Relaxed surfaces of EuBO3 (P21/m)

Miller indices refer to the conventional cell with roughly a = 4.0 Å, b = 5.0 Å, c = 6.2 Å, beta = 110.8°. A slab's termination, or an adsorbate's site, needn't be the most stable one. Unless it was free, the lattice is the bulk crystal's, which may come from another functional.

A (110) slab (16 B, 16 Eu and 48 O atoms), relaxed in r2SCAN with the first 36 atoms held:
80
Lattice="6.4062 0 0 2.675 12.1853 0 0 0 26.3945" pbc="T T F"
O 5.354 3.037 11.089
O 6.692 9.13 11.089
O 3.435 1.659 11.22
O 4.772 7.752 11.22
Eu 5.607 5.325 11.411
Eu 6.945 11.418 11.411
B 4.659 2.049 11.707
B 2.13 5.014 11.677
B 5.996 8.142 11.707
B 3.467 11.107 11.677
Eu 1.181 1.738 11.973
Eu 2.519 7.831 11.973
O 3.354 5.404 12.165
O 4.691 11.497 12.165
O 1.434 4.026 12.295
O 2.772 10.119 12.295
O 5.275 1.255 12.644
O 6.612 7.348 12.644
O 5.402 4.954 13.75
O 6.74 11.047 13.75
O 2.836 2.183 14.099
O 4.174 8.276 14.099
O 0.917 0.806 14.23
O 2.255 6.898 14.23
Eu 3.09 4.472 14.421
Eu 4.427 10.564 14.421
B 2.141 1.195 14.718
B 6.019 4.161 14.687
B 3.478 7.288 14.718
B 7.356 10.253 14.687
Eu 5.07 0.884 14.983
Eu 6.408 6.977 14.983
O 7.242 4.55 15.175
O 8.58 10.643 15.175
O 5.323 3.173 15.305
O 6.661 9.265 15.305
O 2.652 0.65 7.783
O 3.99 6.742 7.783
O 1.395 3.953 8.131
O 2.733 10.045 8.131
O 5.924 2.374 8.155
O 7.261 8.466 8.155
Eu 0.454 0.071 8.539
Eu 1.791 6.163 8.539
B 0.701 2.901 8.621
B 4.613 5.866 8.626
B 2.038 8.993 8.621
B 5.95 11.959 8.627
Eu 3.719 2.512 8.992
Eu 5.056 8.605 8.992
O 4.523 0.105 9.122
O 5.861 6.197 9.122
O 3.916 4.844 9.213
O 5.254 10.937 9.213
O 1.344 2.135 9.62
O 2.682 8.227 9.62
O 1.51 5.838 10.772
O 2.848 11.931 10.772
O 2.761 0.371 15.622
O 4.098 6.464 15.622
O 2.927 4.075 16.774
O 4.264 10.168 16.774
O 0.355 1.366 17.181
O 1.692 7.458 17.181
O 4.816 0.012 17.273
O 6.154 6.105 17.273
Eu 6.958 3.697 17.403
Eu 8.296 9.79 17.403
B 6.065 0.343 17.768
B 3.57 3.309 17.773
B 7.402 6.436 17.768
B 4.907 9.401 17.773
Eu 2.48 0.046 17.856
Eu 3.817 6.139 17.856
O 4.753 3.836 18.239
O 6.091 9.929 18.239
O 2.876 2.257 18.264
O 4.213 8.349 18.264
O 1.619 5.56 18.611
O 2.956 11.653 18.611

A (001) slab (4 B, 4 Eu and 12 O atoms), relaxed in r2SCAN with the first 10 atoms held:
20
Lattice="4.016 0 0 0 4.9912 0 0 0 25.1821" pbc="T T F"
O 1.45 1.248 10.301
B 0.34 1.248 11.083
Eu 1.911 3.743 11.309
O 3.872 0.067 11.591
O 3.872 2.429 11.591
O 1.775 2.562 13.592
O 1.775 4.924 13.592
Eu 3.736 1.248 13.873
B 1.291 3.743 14.099
O 0.181 3.743 14.881
O 3.834 2.531 7.692
O 3.834 4.956 7.692
Eu 1.805 1.248 8.09
B 3.376 3.743 8.133
O 2.272 3.743 8.975
O 3.378 1.248 16.207
B 2.274 1.248 17.049
Eu 3.845 3.743 17.092
O 1.816 0.035 17.49
O 1.816 2.46 17.49

A (010) slab (12 B, 12 Eu and 36 O atoms), relaxed in r2SCAN:
60
Lattice="4.016 0 0 0.2512 11.723 0 0 0 30.2999" pbc="T T F"
O 0.671 5.441 8.277
O 2.804 11.302 8.277
B 2.167 0.722 8.942
B 0.286 6.584 8.942
O 0.858 7.816 8.949
O 2.74 1.954 8.951
Eu 2.498 4.254 9.183
Eu 0.614 10.114 9.184
O 1.154 0.486 9.863
O 3.291 6.348 9.865
O 0.389 3.51 10.403
O 2.521 9.371 10.404
Eu 3.839 1.437 11.377
Eu 1.956 7.297 11.379
O 1.804 4.97 11.546
O 3.937 10.833 11.545
B 0.71 4.164 11.566
B 2.842 10.027 11.567
O 1.903 1.749 12.528
O 4.036 7.614 12.53
O 0.109 3.846 12.752
O 2.242 9.71 12.753
B 1.476 1.395 13.781
B 3.608 7.258 13.782
O 0.348 0.647 13.931
O 2.481 6.509 13.93
Eu 2.175 4.217 14.016
Eu 0.291 10.078 14.017
O 2.03 1.961 14.904
O 4.162 7.822 14.905
O 0.105 3.901 15.395
O 2.237 9.762 15.396
Eu 3.976 1.645 16.283
Eu 2.092 7.506 16.283
O 1.786 5.214 16.37
O 3.919 11.076 16.369
B 0.659 4.465 16.518
B 2.791 10.328 16.519
O 2.025 2.013 17.547
O 4.158 7.877 17.548
O 0.231 4.109 17.77
O 2.365 9.974 17.772
B 1.425 1.696 18.733
B 3.557 7.559 18.734
O 0.331 0.891 18.755
O 2.463 6.753 18.754
Eu 2.312 4.426 18.921
Eu 0.429 10.287 18.922
O 1.746 2.352 19.896
O 3.878 8.213 19.897
O 0.977 5.375 20.435
O 3.113 11.237 20.437
Eu 3.653 1.609 21.116
Eu 1.769 7.469 21.117
O 1.528 9.769 21.349
O 3.409 3.907 21.351
B 3.981 5.139 21.358
B 2.1 11.001 21.358
O 1.463 0.421 22.023
O 3.596 6.282 22.023

A (120) slab (20 B, 20 Eu and 60 O atoms), relaxed in r2SCAN with the first 44 atoms held:
100
Lattice="9.4564 0 0 3.6244 11.9374 0 0 0 27.1288" pbc="T T F"
O 2.062 5.241 11.379
O 3.874 11.21 11.379
O 6.055 3.897 11.586
O 7.867 9.866 11.586
Eu 4.586 0.217 11.809
O 2.226 0.508 11.782
Eu 6.398 6.186 11.809
O 4.039 6.477 11.782
O 7.025 0.487 11.893
O 8.837 6.456 11.893
B 5.113 3.019 12.014
B 6.925 8.987 12.014
B 9.049 5.719 13.034
B 10.861 11.688 13.034
O 5.324 2.282 13.154
Eu 7.764 2.553 13.238
O 7.137 8.251 13.154
Eu 9.576 8.521 13.238
O 10.123 2.261 13.266
O 11.935 8.23 13.266
O 8.107 4.841 13.461
O 9.919 10.81 13.461
O 2.644 3.497 13.668
O 4.456 9.466 13.668
O 8.272 0.109 13.863
Eu 2.987 5.786 13.89
O 10.084 6.077 13.863
Eu 4.799 11.754 13.89
O 3.614 0.087 13.975
O 5.426 6.056 13.975
B 1.702 2.619 14.095
B 3.514 8.587 14.095
B 5.638 5.32 15.115
B 7.45 11.288 15.115
O 1.913 1.882 15.236
O 3.726 7.851 15.236
O 6.712 1.861 15.347
Eu 4.353 2.153 15.32
O 8.524 7.83 15.347
Eu 6.165 8.121 15.32
O 4.696 4.441 15.543
O 6.508 10.41 15.543
O 8.689 3.097 15.749
O 10.502 9.066 15.749
O 4.236 1.808 8.186
O 6.049 7.776 8.186
B 4.547 0.721 8.933
B 6.359 6.69 8.933
O 7.707 2.843 8.959
O 9.519 8.811 8.959
Eu 5.488 3.328 9.196
O 5.631 5.575 9.2
Eu 7.3 9.297 9.196
O 7.443 11.544 9.2
O 9.629 4.238 9.566
O 11.441 10.207 9.566
O 5.728 0.863 9.699
O 7.54 6.831 9.699
B 8.647 3.337 9.817
B 10.459 9.306 9.817
Eu 8.065 0.55 9.886
O 0.914 0.985 9.874
Eu 9.877 6.519 9.886
O 2.726 6.953 9.874
B 1.178 0.185 10.946
B 2.99 6.154 10.946
O 8.705 2.703 11.073
O 10.517 8.672 11.073
O 4.074 2.692 11.154
Eu 1.662 2.925 11.191
O 5.886 8.66 11.154
Eu 3.475 8.894 11.191
Eu 9.089 5.413 15.937
Eu 10.901 11.381 15.938
O 6.677 5.647 15.975
O 8.489 11.615 15.975
O 2.046 5.635 16.056
O 3.858 11.604 16.056
B 7.761 2.184 16.183
B 9.573 8.153 16.183
Eu 0.874 1.819 17.243
Eu 2.686 7.788 17.243
O 8.025 1.385 17.255
B 2.104 5.001 17.312
O 9.837 7.353 17.255
B 3.916 10.97 17.312
O 3.211 1.507 17.43
O 5.023 7.475 17.43
O 10.578 4.1 17.563
O 12.39 10.069 17.563
O 5.12 2.763 17.929
Eu 5.263 5.01 17.933
O 6.933 8.732 17.929
Eu 7.075 10.979 17.933
B 4.392 1.648 18.196
O 3.044 5.495 18.17
B 6.204 7.617 18.196
O 4.856 11.464 18.17
O 4.702 0.562 18.943
O 6.515 6.531 18.943
